Relaxed crystal structures

Dy6Ni2Sn (Immm), relaxed in r2SCAN+rVV10:
{"group": "Immm", "cell": {"a": 9.204, "b": 9.641, "c": 10.034}, "sites": [["Dy", "8l", 0, 0.2946, 0.2299], ["Dy", "8m", 0.1915, 0, 0.1745], ["Dy", "8n", 0.2944, 0.3185, 0], ["Ni", "4g", 0, 0.1456, 0], ["Ni", "4i", 0, 0, 0.3755], ["Sn", "2b", 0, 0.5, 0.5], ["Sn", "2d", 0.5, 0, 0.5]]}

Dy6Co2Sn (Immm), relaxed in r2SCAN+rVV10:
{"group": "Immm", "cell": {"a": 9.287, "b": 9.624, "c": 9.874}, "sites": [["Dy", "8l", 0, 0.2949, 0.2382], ["Dy", "8m", 0.1844, 0, 0.175], ["Dy", "8n", 0.2839, 0.3175, 0], ["Co", "4g", 0, 0.1635, 0], ["Co", "4i", 0, 0, 0.388], ["Sn", "2b", 0, 0.5, 0.5], ["Sn", "2d", 0.5, 0, 0.5]]}

Dy3SnSe2 (P-3m1), relaxed in r2SCAN+rVV10:
{"group": "P-3m1", "cell": {"a": 4.171, "c": 10.15}, "sites": [["Sn", "1a", 0, 0, 0], ["Dy", "2d", "1/3", "2/3", 0.1731], ["Se", "2d", "1/3", "2/3", 0.6583], ["Dy", "1b", 0, 0, 0.5]]}

Dy3TeSe2 (P-3m1), relaxed in r2SCAN+rVV10:
{"group": "P-3m1", "cell": {"a": 4.135, "c": 10.1}, "sites": [["Te", "1a", 0, 0, 0], ["Dy", "2d", "1/3", "2/3", 0.1921], ["Se", "2d", "1/3", "2/3", 0.6572], ["Dy", "1b", 0, 0, 0.5]]}

Dy3TeSe2 (Immm), relaxed in r2SCAN+rVV10:
{"group": "Immm", "cell": {"a": 4.133, "b": 5.862, "c": 12.381}, "sites": [["Dy", "2a", 0, 0, 0], ["Dy", "4i", 0, 0, 0.3178], ["Te", "2d", 0.5, 0, 0.5], ["Se", "4j", 0.5, 0, 0.1617]]}

DyZnSn (P63/mmc), relaxed in r2SCAN+rVV10:
{"group": "P6_3/mmc", "cell": {"a": 4.435, "c": 15.857}, "sites": [["Dy", "2a", 0, 0, 0], ["Dy", "2b", 0, 0, 0.25], ["Zn", "4f", "1/3", "2/3", 0.1611], ["Sn", "4f", "1/3", "2/3", 0.6141]]}

DyCoSn (Pnma), relaxed in r2SCAN+rVV10:
{"group": "Pnma", "cell": {"a": 7.302, "b": 4.567, "c": 7.385}, "sites": [["Dy", "4c", 0.024, 0.25, 0.2103], ["Co", "4c", 0.3427, 0.25, 0.9338], ["Sn", "4c", 0.2077, 0.25, 0.603]]}

DyCoSn (Pnma), relaxed in PBEsol:
{"group": "Pnma", "cell": {"a": 7.248, "b": 4.52, "c": 7.087}, "sites": [["Dy", "4c", 0.0266, 0.25, 0.196], ["Co", "4c", 0.3512, 0.25, 0.9432], ["Sn", "4c", 0.2009, 0.25, 0.6123]]}
